Relaxed structures from a DFT study of the bcc W(001) / 8.3 F atoms per nm² / bcc W(001) junction

They can include metastable forms and reference structures, such as a clean host or a free molecule. Learned potentials proposed many of the starting structures, and made any amorphous part.

The stack (F5W86), relaxed in r2SCAN under constraints:
91
Lattice="7.0861 0 0 2.8344 8.5033 0 0 0 36" pbc="T T F"
W 4.96 0.709 6.5
W 0.709 2.126 6.5
W 3.543 3.543 6.5
W 6.377 4.96 6.5
W 2.126 6.377 6.5
W 4.96 7.795 6.5
W 0 0 8.084
W 2.834 1.417 8.084
W 5.669 2.834 8.084
W 1.417 4.252 8.084
W 4.252 5.669 8.084
W 7.086 7.086 8.084
W 4.96 0.709 9.669
W 0.709 2.126 9.669
W 3.543 3.543 9.669
W 6.377 4.96 9.669
W 2.126 6.377 9.669
W 4.96 7.795 9.669
W 2.839 1.414 11.211
W 5.672 2.832 11.222
W 8.498 4.254 11.246
W 4.25 5.661 11.252
W 7.087 7.084 11.261
W 2.841 8.501 11.252
W 4.949 0.718 12.829
W 7.79 2.128 12.847
W 3.562 3.537 12.825
W 6.376 4.951 12.831
W 4.963 7.794 12.844
W 9.211 6.377 12.855
W 2.828 1.362 14.262
W 5.678 2.849 14.301
W 1.459 4.281 14.435
W 7.066 0.007 14.462
W 4.255 5.648 14.45
W 7.095 7.075 14.456
W 4.995 0.626 16.02
F 2.42 3.286 16.026
W 6.349 4.964 16.019
W 2.141 6.409 16.018
W 4.944 7.718 16.029
F 2.828 1.143 16.327
F 5.719 2.893 16.324
F 0.706 2.089 17.228
W 7.08 0.008 17.585
W 1.477 4.256 17.556
W 4.236 5.703 17.613
W 7.109 7.04 17.622
F 4.181 2.164 17.826
W 4.935 0.719 19.176
W 3.57 3.564 19.222
W 6.379 4.944 19.157
W 2.129 6.378 19.172
W 4.964 7.788 19.156
W 0.725 2.125 19.276
W 7.091 7.092 20.747
W 7.082 0.013 20.753
W 2.815 1.417 20.767
W 5.698 2.845 20.761
W 1.429 4.257 20.752
W 4.259 5.678 20.76
W 4.97 0.714 22.346
W 3.54 3.555 22.348
W 6.38 4.972 22.343
W 2.13 6.387 22.336
W 4.963 7.806 22.342
W 0.712 2.138 22.368
W 0.002 0.006 23.924
W 2.839 1.425 23.92
W 5.67 2.843 23.92
W 1.422 4.265 23.922
W 4.256 5.68 23.921
W 7.09 7.094 23.92
W 4.963 0.719 25.503
W 0.711 2.136 25.503
W 3.546 3.553 25.503
W 6.38 4.97 25.503
W 2.128 6.388 25.503
W 4.963 7.805 25.503
W 0.003 0.01 27.088
W 2.837 1.427 27.088
W 5.672 2.845 27.088
W 1.42 4.262 27.088
W 4.254 5.679 27.088
W 7.089 7.096 27.088
W 4.963 0.719 28.672
W 0.711 2.136 28.672
W 3.546 3.553 28.672
W 6.38 4.97 28.672
W 2.128 6.388 28.672
W 4.963 7.805 28.672

The stack (F5W86), relaxed in r2SCAN under constraints:
91
Lattice="7.0861 0 0 2.8344 8.5033 0 0 0 36" pbc="T T F"
W 4.96 0.709 6.5
W 0.709 2.126 6.5
W 3.543 3.543 6.5
W 6.377 4.96 6.5
W 2.126 6.377 6.5
W 4.96 7.795 6.5
W 0 0 8.084
W 2.834 1.417 8.084
W 5.669 2.834 8.084
W 1.417 4.252 8.084
W 4.252 5.669 8.084
W 7.086 7.086 8.084
W 4.96 0.709 9.669
W 0.709 2.126 9.669
W 3.543 3.543 9.669
W 6.377 4.96 9.669
W 2.126 6.377 9.669
W 4.96 7.795 9.669
W 5.669 2.837 11.249
W 8.503 4.257 11.247
W 7.084 7.083 11.248
W 2.832 8.499 11.248
W 2.837 1.417 11.253
W 4.25 5.67 11.253
W 4.968 0.706 12.824
W 0.714 2.121 12.801
W 3.535 3.546 12.824
W 6.38 4.961 12.832
W 9.209 6.378 12.837
W 4.964 7.793 12.827
W 7.069 0.007 14.417
W 2.817 1.414 14.425
W 5.684 2.829 14.377
W 1.415 4.243 14.415
W 4.251 5.67 14.434
W 7.081 7.097 14.414
W 0.743 2.084 15.872
W 4.954 0.708 15.982
W 3.576 3.559 15.997
W 6.331 4.968 15.986
W 9.198 6.371 16.008
W 4.945 7.801 16.015
F 4.484 2.266 17.461
W 7.042 0.002 17.613
W 1.478 4.314 17.564
W 4.215 5.734 17.577
W 7.086 7.061 17.555
F 6.576 3.518 17.68
F 0.986 1.832 17.877
F 2.952 1.287 18.842
W 3.553 3.576 19.106
F 6.162 1.336 19.199
W 6.325 4.971 19.192
W 9.181 6.375 19.153
W 5 7.772 19.156
W 7.04 0.006 20.711
W 1.435 4.228 20.691
W 4.237 5.658 20.702
W 7.073 7.088 20.703
W 2.836 1.406 20.849
W 5.681 2.815 20.762
W 4.931 0.698 22.317
W 0.72 2.126 22.293
W 3.551 3.526 22.302
W 6.369 4.95 22.297
W 9.207 6.374 22.29
W 4.944 7.801 22.309
W 2.824 1.417 23.919
W 5.658 2.836 23.892
W 8.493 4.252 23.883
W 4.244 5.665 23.874
W 7.077 7.082 23.884
W 9.917 8.497 23.892
W 4.954 0.704 25.466
W 7.789 2.122 25.466
W 3.537 3.539 25.466
W 6.372 4.956 25.466
W 9.206 6.373 25.466
W 4.954 7.79 25.466
W 2.828 1.413 27.05
W 5.663 2.83 27.05
W 8.497 4.247 27.05
W 4.246 5.665 27.05
W 7.08 7.082 27.05
W 9.915 8.499 27.05
W 4.954 0.704 28.635
W 7.789 2.122 28.635
W 3.537 3.539 28.635
W 6.372 4.956 28.635
W 9.206 6.373 28.635
W 4.954 7.79 28.635

The stack (F5W81), relaxed in r2SCAN under constraints:
86
Lattice="7.0861 0 0 2.8344 8.5033 0 0 0 36" pbc="T T F"
W 4.96 0.709 6.5
W 0.709 2.126 6.5
W 3.543 3.543 6.5
W 6.377 4.96 6.5
W 2.126 6.377 6.5
W 4.96 7.795 6.5
W 0 0 8.084
W 2.834 1.417 8.084
W 5.669 2.834 8.084
W 1.417 4.252 8.084
W 4.252 5.669 8.084
W 7.086 7.086 8.084
W 4.96 0.709 9.669
W 0.709 2.126 9.669
W 3.543 3.543 9.669
W 6.377 4.96 9.669
W 2.126 6.377 9.669
W 4.96 7.795 9.669
W 2.833 1.407 11.24
W 5.673 2.834 11.239
W 8.501 4.252 11.237
W 4.253 5.68 11.236
W 7.089 7.091 11.263
W 9.916 8.501 11.264
W 4.954 0.721 12.836
W 0.72 2.128 12.82
W 3.542 3.541 12.758
W 6.371 4.957 12.815
W 2.126 6.371 12.832
W 4.958 7.798 12.854
W 2.756 1.442 14.419
W 5.675 2.848 14.367
W 1.416 4.236 14.362
W 4.326 5.637 14.385
W 7.089 7.094 14.456
W 9.898 8.497 14.458
F 4.158 2.569 15.847
F 3.017 4.579 15.838
W 4.981 0.659 16.044
W 7.701 2.112 15.983
W 6.477 4.967 15.96
W 9.155 6.433 16.035
W 4.938 7.777 16.032
F 2.425 3.224 17.486
W 7.002 0.01 17.634
F 7.16 3.514 17.601
F 4.85 3.855 17.649
W 7.095 7.032 17.627
W 2.783 1.208 17.695
W 4.205 5.809 17.664
W 4.893 0.68 19.205
W 9.19 6.322 19.193
W 4.918 7.735 19.209
W 7.677 2.044 19.327
W 3.458 3.474 19.306
W 6.42 4.93 19.284
W 2.765 1.392 20.823
W 5.618 2.766 20.831
W 8.455 4.22 20.823
W 4.224 5.582 20.81
W 7.04 7.03 20.8
W 9.871 8.448 20.805
W 4.907 0.655 22.398
W 7.751 2.069 22.428
W 3.495 3.491 22.411
W 6.324 4.913 22.419
W 9.166 6.325 22.397
W 4.912 7.74 22.385
W 2.786 1.364 23.978
W 5.62 2.781 23.978
W 8.455 4.199 23.978
W 4.203 5.616 23.978
W 7.038 7.033 23.978
W 9.872 8.45 23.978
W 4.912 0.656 25.562
W 7.746 2.073 25.562
W 3.495 3.49 25.562
W 6.329 4.907 25.562
W 9.163 6.324 25.562
W 4.912 7.742 25.562
W 2.786 1.364 27.147
W 5.62 2.781 27.147
W 8.455 4.199 27.147
W 4.203 5.616 27.147
W 7.038 7.033 27.147
W 9.872 8.45 27.147

The stack (F5W87), relaxed in r2SCAN under constraints:
92
Lattice="7.0861 0 0 2.8344 8.5033 0 0 0 36" pbc="T T F"
W 4.96 0.709 6.5
W 0.709 2.126 6.5
W 3.543 3.543 6.5
W 6.377 4.96 6.5
W 2.126 6.377 6.5
W 4.96 7.795 6.5
W 0 0 8.084
W 2.834 1.417 8.084
W 5.669 2.834 8.084
W 1.417 4.252 8.084
W 4.252 5.669 8.084
W 7.086 7.086 8.084
W 4.96 0.709 9.669
W 0.709 2.126 9.669
W 3.543 3.543 9.669
W 6.377 4.96 9.669
W 2.126 6.377 9.669
W 4.96 7.795 9.669
W 1.42 4.258 11.249
W 2.832 8.496 11.246
W 2.831 1.419 11.251
W 5.67 2.834 11.252
W 4.254 5.669 11.252
W 7.084 7.084 11.252
W 4.964 0.702 12.802
W 0.708 2.125 12.815
W 3.538 3.549 12.809
W 6.38 4.959 12.829
W 2.125 6.376 12.841
W 4.956 7.795 12.828
W 7.066 0.03 14.408
W 2.833 1.398 14.402
W 5.667 2.856 14.407
W 1.436 4.216 14.418
W 4.252 5.667 14.43
W 7.086 7.084 14.427
W 4.885 0.682 15.903
W 7.772 2.114 15.924
W 3.629 3.564 15.928
W 6.399 4.952 16.027
W 2.129 6.373 16.017
W 4.942 7.815 16.02
W 2.832 8.339 17.54
F 4.317 2.144 17.629
F 1.999 2.465 17.622
W 8.502 4.437 17.559
W 4.304 5.651 17.601
W 7.045 7.141 17.598
F 6.656 1.841 17.721
W 4.896 0.73 19.244
W 6.356 5.047 19.187
W 2.141 6.399 19.194
W 5.017 7.776 19.181
W 3.667 3.581 19.258
F 1.329 1.168 19.388
F 7.281 3.183 19.39
W 7.037 0.059 20.815
W 1.52 4.253 20.834
W 4.287 5.709 20.771
W 7.096 7.111 20.77
W 2.868 1.463 20.86
W 5.695 2.852 20.864
W 4.999 0.742 22.406
W 3.563 3.573 22.41
W 6.407 4.985 22.392
W 2.153 6.411 22.372
W 4.983 7.837 22.39
W 0.736 2.157 22.469
W 0.026 0.022 23.987
W 2.866 1.449 23.988
W 5.694 2.866 23.989
W 1.447 4.295 23.989
W 4.283 5.705 23.965
W 7.11 7.115 23.964
W 4.988 0.741 25.558
W 0.736 2.158 25.558
W 3.571 3.575 25.558
W 6.405 4.992 25.558
W 2.154 6.41 25.558
W 4.988 7.827 25.558
W 0.028 0.032 27.142
W 2.862 1.449 27.142
W 5.697 2.866 27.142
W 1.445 4.284 27.142
W 4.279 5.701 27.142
W 7.114 7.118 27.142
W 4.988 0.741 28.727
W 0.736 2.158 28.727
W 3.571 3.575 28.727
W 6.405 4.992 28.727
W 2.154 6.41 28.727
W 4.988 7.827 28.727

The stack (F5W81), relaxed in r2SCAN under constraints:
86
Lattice="7.0861 0 0 2.8344 8.5033 0 0 0 36" pbc="T T F"
W 4.96 0.709 6.5
W 0.709 2.126 6.5
W 3.543 3.543 6.5
W 6.377 4.96 6.5
W 2.126 6.377 6.5
W 4.96 7.795 6.5
W 0 0 8.084
W 2.834 1.417 8.084
W 5.669 2.834 8.084
W 1.417 4.252 8.084
W 4.252 5.669 8.084
W 7.086 7.086 8.084
W 4.96 0.709 9.669
W 0.709 2.126 9.669
W 3.543 3.543 9.669
W 6.377 4.96 9.669
W 2.126 6.377 9.669
W 4.96 7.795 9.669
W 0 0 11.244
W 2.825 1.421 11.227
W 5.666 2.833 11.246
W 4.255 5.671 11.246
W 7.096 7.082 11.227
W 1.417 4.252 11.256
W 4.957 0.705 12.81
W 0.715 2.113 12.833
W 3.55 3.538 12.841
W 6.37 4.966 12.842
W 9.206 6.39 12.835
W 4.964 7.797 12.81
W 2.839 8.501 14.324
W 2.832 1.45 14.372
W 5.637 2.83 14.414
W 1.417 4.252 14.417
W 4.283 5.67 14.418
W 7.09 7.053 14.374
F 6.05 1.17 15.998
W 0.779 2.224 15.968
W 3.549 3.575 15.999
W 6.367 4.92 16.002
W 9.143 6.275 15.976
F 3.855 7.361 15.975
F 6.381 8.496 16.098
F 1.045 0.606 17.42
F 8.853 7.903 17.414
W 5.624 2.85 17.643
W 1.414 4.244 17.614
W 2.959 1.509 17.676
W 4.291 5.629 17.654
W 6.955 6.976 17.677
W 7.776 2.1 19.215
W 3.548 3.544 19.188
W 6.37 4.935 19.19
W 2.143 6.377 19.219
W 4.961 0.746 19.262
W 4.957 7.732 19.264
W 2.835 1.405 20.792
W 5.675 2.811 20.799
W 1.416 4.241 20.777
W 4.244 5.668 20.802
W 7.083 7.075 20.793
W 2.833 8.491 20.814
W 4.957 0.695 22.378
W 0.706 2.117 22.38
W 3.541 3.529 22.363
W 6.377 4.95 22.364
W 2.126 6.362 22.381
W 4.962 7.784 22.379
W 2.833 1.405 23.952
W 5.668 2.823 23.952
W 1.416 4.24 23.952
W 4.251 5.657 23.952
W 7.085 7.074 23.952
W 2.833 8.491 23.952
W 4.959 0.697 25.536
W 0.708 2.114 25.536
W 3.542 3.531 25.536
W 6.376 4.948 25.536
W 2.125 6.366 25.536
W 4.959 7.783 25.536
W 2.833 1.405 27.121
W 5.668 2.823 27.121
W 1.416 4.24 27.121
W 4.251 5.657 27.121
W 7.085 7.074 27.121
W 2.833 8.491 27.121

The stack (F5W87), relaxed in r2SCAN under constraints:
92
Lattice="7.0861 0 0 2.8344 8.5033 0 0 0 36" pbc="T T F"
W 4.96 0.709 6.5
W 0.709 2.126 6.5
W 3.543 3.543 6.5
W 6.377 4.96 6.5
W 2.126 6.377 6.5
W 4.96 7.795 6.5
W 0 0 8.084
W 2.834 1.417 8.084
W 5.669 2.834 8.084
W 1.417 4.252 8.084
W 4.252 5.669 8.084
W 7.086 7.086 8.084
W 4.96 0.709 9.669
W 0.709 2.126 9.669
W 3.543 3.543 9.669
W 6.377 4.96 9.669
W 2.126 6.377 9.669
W 4.96 7.795 9.669
W 5.67 2.833 11.25
W 8.502 4.257 11.246
W 2.836 8.499 11.248
W 2.833 1.417 11.25
W 4.252 5.67 11.251
W 7.086 7.087 11.252
W 4.969 0.708 12.812
W 0.708 2.125 12.824
W 3.535 3.545 12.809
W 6.376 4.959 12.819
W 2.127 6.38 12.836
W 4.962 7.797 12.828
W 7.079 0.021 14.42
W 2.841 1.418 14.397
W 5.664 2.837 14.4
W 1.426 4.236 14.405
W 4.256 5.669 14.426
W 7.081 7.089 14.431
W 7.797 2.147 15.918
W 4.969 0.671 15.961
W 3.547 3.567 15.955
W 6.353 4.967 15.961
W 2.131 6.37 16.004
W 4.984 7.797 15.999
W 1.489 4.367 17.53
F 1.682 1.053 17.551
W 4.272 5.669 17.579
W 7.064 7.039 17.59
W 9.864 8.379 17.566
F 4.266 2.087 17.704
F 6.844 3.185 17.677
F 6.713 1.486 19.127
F 1.805 2.56 19.238
W 3.653 3.619 19.227
W 6.343 4.931 19.187
W 2.117 6.34 19.196
W 4.984 7.696 19.23
W 4.816 0.542 19.256
W 2.8 1.317 20.823
W 5.655 2.831 20.838
W 8.475 4.186 20.787
W 4.25 5.63 20.764
W 7.071 7.018 20.775
W 2.843 8.46 20.804
W 4.95 0.653 22.376
W 7.776 2.073 22.413
W 3.531 3.487 22.366
W 6.372 4.892 22.373
W 2.115 6.322 22.36
W 4.943 7.753 22.382
W 4.238 5.611 23.944
W 7.075 7.033 23.946
W 2.827 1.364 23.952
W 5.651 2.781 23.957
W 1.402 4.202 23.96
W 2.823 8.444 23.962
W 4.949 0.655 25.531
W 0.697 2.072 25.531
W 3.532 3.49 25.531
W 6.366 4.907 25.531
W 2.114 6.324 25.531
W 4.949 7.741 25.531
W 2.823 1.364 27.116
W 5.657 2.781 27.116
W 1.406 4.198 27.116
W 4.24 5.615 27.116
W 7.075 7.033 27.116
W 2.823 8.45 27.116
W 4.949 0.655 28.7
W 0.697 2.072 28.7
W 3.532 3.49 28.7
W 6.366 4.907 28.7
W 2.114 6.324 28.7
W 4.949 7.741 28.7

The stack (F5W81), relaxed in r2SCAN under constraints:
86
Lattice="7.0861 0 0 2.8344 8.5033 0 0 0 36" pbc="T T F"
W 4.96 0.709 6.5
W 0.709 2.126 6.5
W 3.543 3.543 6.5
W 6.377 4.96 6.5
W 2.126 6.377 6.5
W 4.96 7.795 6.5
W 0 0 8.084
W 2.834 1.417 8.084
W 5.669 2.834 8.084
W 1.417 4.252 8.084
W 4.252 5.669 8.084
W 7.086 7.086 8.084
W 4.96 0.709 9.669
W 0.709 2.126 9.669
W 3.543 3.543 9.669
W 6.377 4.96 9.669
W 2.126 6.377 9.669
W 4.96 7.795 9.669
W 7.084 0.004 11.192
W 2.825 1.42 11.239
W 4.266 5.66 11.231
W 7.085 7.081 11.218
W 5.667 2.839 11.257
W 8.502 4.254 11.255
W 4.958 0.709 12.815
W 3.544 3.55 12.849
W 9.203 6.366 12.814
W 4.962 7.796 12.812
W 0.714 2.132 12.86
W 6.37 4.972 12.878
W 7.106 0.066 14.182
W 4.15 5.614 14.332
W 7.155 7.076 14.295
W 2.886 1.476 14.382
W 5.666 2.797 14.506
W 8.497 4.25 14.517
F 0.755 0.038 16.099
F 3.292 0.424 16.106
W 7.772 2.168 16.099
W 3.541 3.511 16.1
W 6.421 4.778 16.101
F 3.495 6.392 16.104
F 5.887 6.766 16.095
F 8.196 7.62 16.108
W 5.662 2.797 17.709
W 8.496 4.246 17.699
W 2.883 1.468 17.83
W 4.147 5.615 17.874
W 7.15 7.072 17.911
W 7.098 0.061 18.015
W 0.71 2.129 19.34
W 6.368 4.969 19.323
W 4.955 0.71 19.388
W 3.54 3.546 19.353
W 9.198 6.362 19.387
W 4.957 7.793 19.386
W 5.664 2.837 20.949
W 7.081 -0.001 21.008
W 2.822 1.418 20.967
W 8.498 4.25 20.951
W 4.261 5.659 20.971
W 7.083 7.08 20.983
W 4.956 0.711 22.537
W 7.792 2.129 22.534
W 3.539 3.541 22.535
W 6.372 4.955 22.53
W 9.208 6.369 22.537
W 4.959 7.792 22.539
W 2.831 1.415 24.118
W 5.666 2.832 24.118
W 8.5 4.25 24.118
W 4.249 5.667 24.118
W 7.083 7.084 24.118
W 9.918 8.501 24.118
W 4.957 0.707 25.702
W 7.792 2.124 25.702
W 3.54 3.541 25.702
W 6.375 4.958 25.702
W 9.209 6.375 25.702
W 4.957 7.793 25.702
W 2.831 1.415 27.287
W 5.666 2.832 27.287
W 8.5 4.25 27.287
W 4.249 5.667 27.287
W 7.083 7.084 27.287
W 9.918 8.501 27.287

The stack (F5W82), relaxed in r2SCAN under constraints:
87
Lattice="7.0861 0 0 2.8344 8.5033 0 0 0 36" pbc="T T F"
W 4.96 0.709 6.5
W 0.709 2.126 6.5
W 3.543 3.543 6.5
W 6.377 4.96 6.5
W 2.126 6.377 6.5
W 4.96 7.795 6.5
W 0 0 8.084
W 2.834 1.417 8.084
W 5.669 2.834 8.084
W 1.417 4.252 8.084
W 4.252 5.669 8.084
W 7.086 7.086 8.084
W 4.96 0.709 9.669
W 0.709 2.126 9.669
W 3.543 3.543 9.669
W 6.377 4.96 9.669
W 2.126 6.377 9.669
W 4.96 7.795 9.669
W 7.081 0 11.203
W 2.827 1.429 11.224
W 4.254 5.666 11.237
W 7.092 7.079 11.21
W 5.67 2.838 11.254
W 8.496 4.245 11.268
W 4.965 0.707 12.804
W 9.204 6.384 12.829
W 4.947 7.786 12.802
W 0.714 2.119 12.865
W 3.55 3.564 12.858
W 6.374 4.972 12.862
W 2.919 8.424 14.224
W 2.904 1.49 14.303
W 7.025 7.085 14.268
W 5.63 2.843 14.452
W 8.482 4.26 14.505
W 4.187 5.628 14.455
F 0.912 0.168 16.118
F 3.298 0.655 16.122
F 5.933 1.416 16.119
W 0.771 2.314 16.124
W 3.554 3.586 16.118
W 6.36 4.903 16.121
W 2.172 6.202 16.123
F 5.847 6.971 16.108
F 8.02 7.841 16.114
W 8.484 4.254 17.746
W 5.629 2.838 17.803
W 4.192 5.624 17.8
W 2.909 1.479 17.942
W 7.032 7.074 17.974
W 2.922 8.423 18.02
W 4.965 0.704 19.435
W 0.718 2.116 19.378
W 3.55 3.559 19.384
W 6.375 4.965 19.377
W 9.204 6.38 19.413
W 4.95 7.78 19.433
W 2.83 1.419 21.02
W 5.674 2.83 20.99
W 8.498 4.24 20.979
W 4.255 5.659 21.01
W 7.094 7.074 21.03
W 2.834 8.495 21.04
W 4.964 0.707 22.579
W 0.71 2.128 22.576
W 3.546 3.538 22.573
W 6.377 4.952 22.571
W 2.124 6.365 22.578
W 4.963 7.787 22.58
W 2.836 1.411 24.159
W 5.67 2.828 24.159
W 1.419 4.246 24.159
W 4.253 5.663 24.159
W 7.087 7.08 24.159
W 2.836 8.497 24.159
W 4.962 0.703 25.744
W 0.71 2.12 25.744
W 3.544 3.537 25.744
W 6.379 4.954 25.744
W 2.127 6.371 25.744
W 4.962 7.789 25.744
W 2.836 1.411 27.328
W 5.67 2.828 27.328
W 1.419 4.246 27.328
W 4.253 5.663 27.328
W 7.087 7.08 27.328
W 2.836 8.497 27.328

The stack (F5W88), relaxed in r2SCAN under constraints:
93
Lattice="7.0861 0 0 2.8344 8.5033 0 0 0 36" pbc="T T F"
W 4.96 0.709 6.5
W 0.709 2.126 6.5
W 3.543 3.543 6.5
W 6.377 4.96 6.5
W 2.126 6.377 6.5
W 4.96 7.795 6.5
W 0 0 8.084
W 2.834 1.417 8.084
W 5.669 2.834 8.084
W 1.417 4.252 8.084
W 4.252 5.669 8.084
W 7.086 7.086 8.084
W 4.96 0.709 9.669
W 0.709 2.126 9.669
W 3.543 3.543 9.669
W 6.377 4.96 9.669
W 2.126 6.377 9.669
W 4.96 7.795 9.669
W 7.084 0.004 11.217
W 1.42 4.239 11.244
W 4.253 5.65 11.217
W 7.093 7.085 11.183
W 2.834 1.425 11.255
W 5.671 2.835 11.28
W 4.967 0.726 12.849
W 9.203 6.358 12.812
W 4.977 7.798 12.773
W 0.713 2.134 12.887
W 3.535 3.529 12.881
W 6.358 4.958 12.851
W 7.088 7.122 14.149
W 4.251 5.642 14.256
W 2.866 8.461 14.254
W 8.438 4.209 14.449
W 2.928 1.438 14.533
W 5.665 2.833 14.576
F 1.497 0.302 15.784
W 3.506 3.547 16.136
W 6.29 4.935 16.121
W 4.993 0.858 16.225
W 7.795 2.251 16.206
F 4.775 6.529 16.167
F 7.141 6.943 16.172
F 9.351 7.78 16.168
F 2.683 5.493 16.557
W 5.629 2.956 17.768
W 8.381 4.344 17.845
W 2.867 1.578 17.876
W 7.047 0.163 18.079
W 4.178 5.856 18.081
W 7.047 7.233 18.185
W 4.944 0.854 19.501
W 7.768 2.278 19.462
W 3.506 3.679 19.455
W 6.334 5.091 19.477
W 4.931 7.96 19.527
W 9.158 6.519 19.567
W 7.048 0.162 21.128
W 2.798 1.576 21.096
W 5.633 2.984 21.056
W 8.466 4.391 21.088
W 4.217 5.809 21.123
W 7.043 7.235 21.165
W 4.926 0.863 22.681
W 7.761 2.274 22.673
W 3.506 3.688 22.667
W 6.338 5.097 22.675
W 9.177 6.519 22.688
W 4.925 7.945 22.684
W 7.049 0.151 24.267
W 2.798 1.567 24.262
W 5.632 2.982 24.253
W 8.467 4.395 24.258
W 4.215 5.813 24.266
W 7.049 7.232 24.277
W 4.924 0.855 25.843
W 7.758 2.272 25.843
W 3.506 3.689 25.843
W 6.341 5.107 25.843
W 9.175 6.524 25.843
W 4.924 7.941 25.843
W 7.05 0.146 27.427
W 2.798 1.564 27.427
W 5.632 2.981 27.427
W 8.467 4.398 27.427
W 4.215 5.815 27.427
W 7.05 7.233 27.427
W 4.924 0.855 29.012
W 7.758 2.272 29.012
W 3.506 3.689 29.012
W 6.341 5.107 29.012
W 9.175 6.524 29.012
W 4.924 7.941 29.012

The stack (F5W82), relaxed in r2SCAN under constraints:
87
Lattice="7.0861 0 0 2.8344 8.5033 0 0 0 36" pbc="T T F"
W 4.96 0.709 6.5
W 0.709 2.126 6.5
W 3.543 3.543 6.5
W 6.377 4.96 6.5
W 2.126 6.377 6.5
W 4.96 7.795 6.5
W 0 0 8.084
W 2.834 1.417 8.084
W 5.669 2.834 8.084
W 1.417 4.252 8.084
W 4.252 5.669 8.084
W 7.086 7.086 8.084
W 4.96 0.709 9.669
W 0.709 2.126 9.669
W 3.543 3.543 9.669
W 6.377 4.96 9.669
W 2.126 6.377 9.669
W 4.96 7.795 9.669
W 7.084 0.004 11.217
W 1.42 4.239 11.245
W 4.253 5.65 11.217
W 7.093 7.085 11.183
W 2.834 1.424 11.256
W 5.671 2.835 11.282
W 4.968 0.725 12.847
W 9.204 6.357 12.813
W 4.976 7.797 12.772
W 0.713 2.133 12.886
W 3.535 3.529 12.881
W 6.359 4.958 12.85
W 7.087 7.124 14.149
W 4.254 5.64 14.255
W 2.866 8.46 14.256
W 8.437 4.208 14.45
W 2.931 1.438 14.533
W 5.665 2.832 14.58
F 1.5 0.301 15.784
W 3.507 3.544 16.132
W 6.292 4.939 16.121
W 4.997 0.852 16.218
W 7.795 2.248 16.204
F 4.768 6.526 16.169
F 7.132 6.956 16.175
F 9.355 7.774 16.17
F 2.683 5.485 16.56
W 5.628 2.958 17.771
W 2.863 1.58 17.885
W 8.379 4.348 17.854
W 7.04 0.165 18.085
W 4.177 5.858 18.087
W 7.047 7.233 18.192
W 4.94 0.856 19.501
W 7.765 2.281 19.46
W 3.504 3.679 19.453
W 6.331 5.09 19.477
W 4.926 7.96 19.527
W 9.155 6.518 19.567
W 7.047 0.162 21.128
W 2.795 1.575 21.098
W 5.63 2.984 21.063
W 8.464 4.39 21.092
W 4.215 5.809 21.123
W 7.041 7.236 21.162
W 4.923 0.864 22.678
W 7.757 2.276 22.671
W 3.503 3.688 22.665
W 6.335 5.098 22.673
W 9.174 6.519 22.685
W 4.921 7.946 22.681
W 7.047 0.147 24.259
W 2.795 1.564 24.259
W 5.63 2.981 24.259
W 8.464 4.398 24.259
W 4.213 5.816 24.259
W 7.047 7.233 24.259
W 4.921 0.855 25.844
W 7.756 2.272 25.844
W 3.504 3.69 25.844
W 6.339 5.107 25.844
W 9.173 6.524 25.844
W 4.921 7.941 25.844
W 7.047 0.147 27.428
W 2.795 1.564 27.428
W 5.63 2.981 27.428
W 8.464 4.398 27.428
W 4.213 5.816 27.428
W 7.047 7.233 27.428

The stack (F5W86), relaxed in r2SCAN under constraints:
91
Lattice="7.0861 0 0 2.8344 8.5033 0 0 0 36" pbc="T T F"
W 4.96 0.709 6.5
W 0.709 2.126 6.5
W 3.543 3.543 6.5
W 6.377 4.96 6.5
W 2.126 6.377 6.5
W 4.96 7.795 6.5
W 0 0 8.084
W 2.834 1.417 8.084
W 5.669 2.834 8.084
W 1.417 4.252 8.084
W 4.252 5.669 8.084
W 7.086 7.086 8.084
W 4.96 0.709 9.669
W 0.709 2.126 9.669
W 3.543 3.543 9.669
W 6.377 4.96 9.669
W 2.126 6.377 9.669
W 4.96 7.795 9.669
W 7.082 0.002 11.244
W 2.839 1.416 11.246
W 4.256 5.666 11.246
W 7.093 7.078 11.221
W 5.668 2.836 11.256
W 1.418 4.249 11.252
W 4.968 0.697 12.825
W 7.788 2.125 12.848
W 3.536 3.542 12.834
W 6.361 4.966 12.832
W 9.195 6.374 12.843
W 4.994 7.803 12.802
W 7.076 7.107 14.297
W 2.842 1.445 14.425
W 5.673 2.841 14.421
W 8.476 4.281 14.448
W 4.248 5.649 14.403
W 2.892 8.487 14.424
F 3.939 7.25 15.8
W 4.969 0.728 15.962
W 0.715 2.114 15.991
W 3.528 3.508 15.994
W 6.274 4.894 15.99
F 6.804 7.409 16.287
F 2.448 6.465 17.273
W 2.869 8.498 17.53
W 2.821 1.343 17.575
W 5.644 2.77 17.565
W 1.48 4.064 17.573
F 7.44 5.789 17.661
F 5.19 6.205 17.7
W 4.964 0.637 19.124
W 7.776 2.085 19.135
W 3.509 3.46 19.129
W 6.187 4.921 19.203
W 4.959 7.759 19.203
W 2.163 6.353 19.286
W 2.805 1.368 20.743
W 5.638 2.772 20.728
W 8.453 4.227 20.737
W 7.062 7.051 20.747
W 2.821 8.442 20.739
W 4.184 5.601 20.78
W 4.927 0.656 22.327
W 7.762 2.076 22.316
W 3.505 3.485 22.332
W 6.345 4.899 22.333
W 4.92 7.749 22.34
W 9.168 6.329 22.365
W 2.802 1.365 23.91
W 5.632 2.781 23.905
W 8.463 4.192 23.908
W 4.214 5.615 23.909
W 7.05 7.03 23.906
W 9.888 8.458 23.909
W 4.924 0.654 25.489
W 7.759 2.071 25.489
W 3.507 3.488 25.489
W 6.341 4.905 25.489
W 9.176 6.322 25.489
W 4.924 7.74 25.489
W 2.798 1.362 27.074
W 5.633 2.779 27.074
W 8.467 4.197 27.074
W 4.216 5.614 27.074
W 7.05 7.031 27.074
W 9.884 8.448 27.074
W 4.924 0.654 28.658
W 7.759 2.071 28.658
W 3.507 3.488 28.658
W 6.341 4.905 28.658
W 9.176 6.322 28.658
W 4.924 7.74 28.658
